Relaxed structures: P-1 Mg2V2O7(001) on R-3m RbHoS2(11-20)

4 cells of Mg2V2O7(001) on 2 of RbHoS2(11-20), with [110] along [1-100]; the film is strained by +4.8% and −3.3% in the plane and +0.4% along its normal. The learned potential PET-MAD placed the film on the substrate, for up to three pairs of terminations. DFT then relaxed up to 6 Å on each side of the interface, with the rest of the substrate held and the rest of the film rigid, and the same atoms of each slab alone.

The interface (18 Ho, 32 Mg, 112 O, 18 Rb, 36 S and 32 V atoms), relaxed in r2SCAN+rVV10:
248
Lattice="6.9671 0 0 -2.3224 15.2097 0 0 0 51.2" pbc="T T F"
Rb 0.001 0.001 6.831
Rb 2.323 7.606 6.831
S 2.493 2.395 7.115
S -0.166 5.215 7.115
S 4.816 10 7.115
S 2.157 12.82 7.115
Ho 4.647 3.806 7.532
Ho 0.002 11.411 7.532
Ho 1.162 3.805 9.046
Ho 3.485 11.409 9.046
Rb 3.485 0.001 9.087
Rb -1.16 7.606 9.087
S 5.857 2.247 9.227
S 3.435 5.362 9.227
S 1.212 9.852 9.227
S -1.21 12.967 9.227
Rb 0.004 -0.001 11.241
S 2.33 2.349 11.2
S -0.005 5.257 11.201
Rb 2.326 7.604 11.241
S 4.652 9.954 11.2
S 2.317 12.861 11.201
Ho 4.645 3.804 11.278
Ho 0.001 11.409 11.278
Rb 3.484 0 13.248
S 5.806 2.338 13.248
Ho 1.161 3.802 13.248
S 3.484 5.267 13.248
Rb -1.161 7.605 13.248
S 1.161 9.943 13.248
Ho 3.484 11.407 13.248
S -1.161 12.872 13.248
Rb 0 0 15.259
S 2.322 2.338 15.259
Ho 4.645 3.802 15.259
S 0 5.267 15.259
Rb 2.322 7.605 15.259
S 4.645 9.943 15.259
Ho 0 11.407 15.259
S 2.322 12.872 15.259
Rb 3.484 0 17.27
S 5.806 2.338 17.27
Ho 1.161 3.802 17.27
S 3.484 5.267 17.27
Rb -1.161 7.605 17.27
S 1.161 9.943 17.27
Ho 3.484 11.407 17.27
S -1.161 12.872 17.27
S 4.669 9.968 19.229
S 2.308 2.346 19.335
Ho 4.634 3.791 19.259
S -0.008 5.263 19.277
Rb 2.339 7.608 19.274
Ho 0.032 11.435 19.278
S 2.333 12.894 19.281
Rb -2.317 15.172 19.268
Rb 5.756 7.667 21.126
S 5.859 2.288 21.24
S 1.233 9.912 21.247
Ho 1.141 3.861 21.311
S 3.464 5.221 21.292
Ho 3.537 11.399 21.275
S -1.133 12.879 21.33
Rb 3.326 0.136 21.591
S -0.285 5.462 23.073
S 4.847 9.91 23.133
S 2.236 12.889 23.07
Ho 4.702 3.681 23.222
Ho 0.1 11.335 23.247
Rb 6.827 0.004 23.321
Rb 2.271 7.515 23.334
S 2.125 2.816 23.677
O 5.224 1.972 24.691
O 0.852 9.679 24.778
O 4.722 4.756 25.143
O 4.283 13.105 25.185
O 3.083 0.514 25.327
Mg 5.468 8.994 25.281
O 0.027 12.73 25.252
V -0.639 5.579 25.444
O 3.443 8.809 25.486
Mg 2.233 12.728 25.478
O 0.936 5.066 25.648
O -0.76 7.224 25.673
Mg 2.836 4.606 25.814
V 4.123 1.619 25.926
Mg 1.395 1.679 25.974
V 2.058 9.553 26.01
V -1.34 13.381 26.08
O 2.419 11.078 26.634
O -1.405 15.021 26.638
O 3.027 2.839 26.742
O -0.036 2.626 26.861
O 3.025 6.214 26.941
O -0.997 10.008 26.892
O 2.321 13.513 27.251
O 4.635 0.908 27.456
O 6.117 5.168 27.524
O 1.792 8.728 27.583
O -1.648 12.606 27.654
V -0.259 3.628 28.161
V 2.677 7.229 28.175
V -1.265 10.944 28.219
V 1.938 14.63 28.365
Mg 3.315 3.066 28.814
Mg -0.788 6.747 28.815
Mg 2.197 10.591 28.764
Mg -1.73 14.384 28.843
O 1.258 3.658 29.02
O 4.173 7.426 29.029
O 4.318 10.362 29.019
O 0.371 14.254 29.009
O 5.435 2.92 29.087
O 1.404 6.558 29.063
O 0.174 11.064 29.137
O 3.205 14.701 29.507
O 0.651 0.847 30.031
O -0.543 8.387 30.049
O 3.51 4.659 30.063
O 2.356 12.155 30.069
O 3.401 1.566 30.186
O -0.645 5.395 30.294
O 2.262 9.163 30.258
O -1.741 12.917 30.297
Mg 5.587 1.278 30.463
Mg 1.523 5.081 30.463
Mg 4.426 8.883 30.463
Mg 0.362 12.686 30.463
V 2.041 0.905 31.013
V 4.944 4.708 31.013
V 0.88 8.51 31.013
V 3.783 12.313 31.013
O 5.423 3.1 31.674
O 1.359 6.902 31.674
O 4.262 10.705 31.674
O 0.198 14.507 31.674
O 1.663 1.733 32.371
O 4.566 5.535 32.371
O 0.502 9.338 32.371
O 3.405 13.14 32.371
O 5.736 0.793 32.494
O 1.672 4.596 32.494
O 4.575 8.398 32.494
O 0.51 12.201 32.494
V 5.462 2.291 33.267
V 1.398 6.093 33.267
V 4.301 9.895 33.267
V 0.237 13.698 33.267
Mg 1.9 3.039 33.82
Mg 4.803 6.841 33.82
Mg 0.739 10.644 33.82
Mg 3.642 14.446 33.82
O 3.924 2.382 33.964
O -0.14 6.184 33.964
O 2.763 9.987 33.964
O -1.301 13.789 33.964
O -0.249 3.106 34.163
O 2.654 6.908 34.163
O -1.411 10.711 34.163
O 1.492 14.513 34.163
O 5.85 0.852 35.112
O 1.786 4.654 35.112
O 4.689 8.456 35.112
O 0.625 12.259 35.112
O 1.676 1.576 35.312
O 4.579 5.378 35.312
O 0.515 9.181 35.312
O 3.418 12.983 35.312
Mg 3.705 0.915 35.456
Mg -0.359 4.717 35.456
Mg 2.544 8.52 35.456
Mg -1.52 12.322 35.456
V 0.138 1.667 36.011
V 3.041 5.469 36.011
V -1.023 9.272 36.011
V 1.88 13.074 36.011
O -0.133 3.163 36.786
O 2.769 6.966 36.786
O -1.295 10.768 36.786
O 1.608 14.571 36.786
O 3.936 2.221 36.906
O -0.128 6.024 36.906
O 2.775 9.826 36.906
O -1.289 13.629 36.906
O 0.178 0.854 37.599
O 3.081 4.656 37.599
O -0.984 8.459 37.599
O 1.92 12.261 37.599
V 3.556 3.049 38.264
V -0.508 6.852 38.264
V 2.395 10.654 38.264
V -1.669 14.457 38.264
Mg 0.013 2.676 38.814
Mg 2.916 6.478 38.814
Mg -1.148 10.28 38.814
Mg 1.755 14.083 38.814
O 2.157 2.413 39.02
O 5.06 6.216 39.02
O 0.996 10.018 39.02
O 3.899 13.82 39.02
O 4.95 3.155 39.247
O 0.886 6.957 39.247
O 3.788 10.76 39.247
O -0.276 14.562 39.247
O 4.266 0.429 40.11
O 0.202 4.232 40.11
O 3.105 8.034 40.11
O -0.959 11.837 40.11
O 0.1 1.218 40.27
O 3.003 5.021 40.27
O -1.061 8.823 40.27
O 1.842 12.625 40.27
Mg 2.238 0.964 40.54
Mg 5.141 4.766 40.54
Mg 1.077 8.569 40.54
Mg 3.98 12.371 40.54
V 5.718 0.503 41.028
V 1.654 4.306 41.028
V 4.557 8.108 41.028
V 0.493 11.91 41.028
O 2.239 2.742 41.679
O 5.142 6.545 41.679
O 1.078 10.347 41.679
O 3.981 14.149 41.679
O 5.325 1.341 42.369
O 1.261 5.144 42.369
O 4.164 8.946 42.369
O 0.099 12.749 42.369
O 2.154 0.459 42.768
O 5.057 4.262 42.768
O 0.993 8.064 42.768
O 3.896 11.867 42.768
V 2.057 2.067 43.356
V 4.96 5.87 43.356
V 0.896 9.672 43.356
V 3.799 13.474 43.356
Mg 5.461 2.634 43.751
Mg 1.396 6.437 43.751
Mg 4.299 10.239 43.751
Mg 0.235 14.042 43.751
O 0.548 2.453 44.019
O 3.451 6.255 44.019
O -0.613 10.057 44.019
O 2.29 13.86 44.019
O 3.411 2.415 44.28
O -0.653 6.217 44.28
O 2.25 10.02 44.28
O -1.814 13.822 44.28

The strained slab of P-1 Mg2V2O7(001) alone (32 Mg, 112 O and 32 V atoms), relaxed in r2SCAN+rVV10:
176
Lattice="6.9671 0 0 -2.3224 15.2097 0 0 0 33.6" pbc="T T F"
O 2.208 1.564 7.153
O 5.111 5.372 7.154
O 1.045 9.166 7.155
O 3.949 12.972 7.154
O 5.071 1.537 7.409
O 1.006 5.343 7.412
O 3.908 9.138 7.411
O -0.156 12.944 7.41
Mg 0.159 1.34 7.68
Mg 3.062 5.145 7.681
Mg -1.004 8.944 7.683
Mg 1.9 12.748 7.681
V 3.561 1.915 8.081
V -0.503 5.719 8.084
V 2.399 9.517 8.082
V -1.665 13.321 8.082
O 3.46 3.523 8.676
O -0.604 7.325 8.685
O 2.298 11.125 8.677
O -1.765 14.929 8.677
O 0.299 2.637 9.06
O 3.202 6.441 9.061
O -0.864 10.246 9.057
O 2.039 14.045 9.059
O 3.394 1.231 9.753
O -0.671 5.031 9.754
O 2.232 8.835 9.755
O -1.833 12.639 9.755
V -0.089 3.468 10.409
V 2.813 7.271 10.41
V -1.251 11.075 10.408
V 1.652 14.877 10.409
Mg 3.39 3.013 10.9
Mg -0.675 6.816 10.9
Mg 2.228 10.618 10.9
Mg -1.836 14.421 10.9
O 5.53 2.75 11.168
O 1.465 6.553 11.168
O 4.368 10.355 11.167
O 0.304 14.159 11.168
O 1.364 3.547 11.324
O 4.266 7.349 11.326
O 0.202 11.152 11.323
O 3.105 14.954 11.324
O 0.678 0.811 12.194
O 3.581 4.613 12.194
O -0.483 8.416 12.194
O 2.42 12.218 12.194
O 3.462 1.564 12.411
O -0.602 5.367 12.411
O 2.301 9.169 12.411
O -1.763 12.972 12.411
Mg 5.625 1.29 12.625
Mg 1.561 5.092 12.625
Mg 4.464 8.895 12.625
Mg 0.4 12.697 12.625
V 2.079 0.917 13.175
V 4.982 4.719 13.175
V 0.918 8.522 13.175
V 3.821 12.324 13.175
O 5.461 3.111 13.836
O 1.397 6.914 13.836
O 4.3 10.716 13.836
O 0.236 14.519 13.836
O 1.701 1.744 14.533
O 4.604 5.547 14.533
O 0.54 9.349 14.533
O 3.443 13.151 14.533
O 5.774 0.805 14.656
O 1.71 4.607 14.656
O 4.613 8.41 14.656
O 0.548 12.212 14.656
V 5.5 2.302 15.429
V 1.436 6.104 15.429
V 4.339 9.907 15.429
V 0.275 13.709 15.429
Mg 1.938 3.051 15.982
Mg 4.841 6.853 15.982
Mg 0.777 10.655 15.982
Mg 3.68 14.458 15.982
O 3.962 2.394 16.127
O -0.102 6.196 16.127
O 2.801 9.998 16.127
O -1.263 13.801 16.127
O -0.211 3.117 16.326
O 2.692 6.92 16.326
O -1.373 10.722 16.326
O 1.53 14.524 16.326
O 5.888 0.863 17.274
O 1.824 4.665 17.274
O 4.727 8.468 17.274
O 0.663 12.27 17.274
O 1.714 1.587 17.474
O 4.617 5.39 17.474
O 0.553 9.192 17.474
O 3.456 12.995 17.474
Mg 3.743 0.926 17.618
Mg -0.321 4.729 17.618
Mg 2.582 8.531 17.618
Mg -1.482 12.333 17.618
V 0.176 1.679 18.173
V 3.079 5.481 18.173
V -0.985 9.283 18.173
V 1.918 13.086 18.173
O -0.095 3.175 18.948
O 2.807 6.977 18.948
O -1.257 10.78 18.948
O 1.646 14.582 18.948
O 3.974 2.233 19.068
O -0.09 6.035 19.068
O 2.813 9.838 19.068
O -1.251 13.64 19.068
O 0.216 0.865 19.761
O 3.119 4.668 19.761
O -0.945 8.47 19.761
O 1.958 12.273 19.761
V 3.594 3.061 20.426
V -0.47 6.863 20.426
V 2.433 10.666 20.426
V -1.631 14.468 20.426
Mg 0.051 2.687 20.976
Mg 2.954 6.49 20.976
Mg -1.11 10.292 20.976
Mg 1.793 14.094 20.976
O 2.195 2.425 21.182
O 5.098 6.227 21.182
O 1.034 10.03 21.182
O 3.937 13.832 21.182
O 4.988 3.166 21.409
O 0.924 6.969 21.409
O 3.826 10.771 21.409
O -0.238 14.573 21.409
O 4.304 0.441 22.272
O 0.24 4.243 22.272
O 3.143 8.046 22.272
O -0.921 11.848 22.272
O 0.138 1.23 22.432
O 3.041 5.032 22.432
O -1.023 8.834 22.432
O 1.88 12.637 22.432
Mg 2.276 0.975 22.702
Mg 5.179 4.778 22.702
Mg 1.115 8.58 22.702
Mg 4.017 12.383 22.702
V 5.756 0.515 23.19
V 1.692 4.317 23.19
V 4.595 8.12 23.19
V 0.531 11.922 23.19
O 2.277 2.754 23.841
O 5.18 6.556 23.841
O 1.116 10.358 23.841
O 4.019 14.161 23.841
O 5.363 1.353 24.531
O 1.299 5.155 24.531
O 4.202 8.958 24.531
O 0.137 12.76 24.531
O 2.192 0.471 24.93
O 5.095 4.273 24.93
O 1.031 8.076 24.93
O 3.934 11.878 24.93
V 2.095 2.079 25.519
V 4.998 5.881 25.519
V 0.934 9.683 25.519
V 3.837 13.486 25.519
Mg 5.499 2.646 25.913
Mg 1.434 6.448 25.913
Mg 4.337 10.251 25.913
Mg 0.273 14.053 25.913
O 0.586 2.464 26.182
O 3.489 6.266 26.182
O -0.575 10.069 26.182
O 2.328 13.871 26.182
O 3.449 2.426 26.443
O -0.615 6.229 26.443
O 2.288 10.031 26.443
O -1.776 13.834 26.443
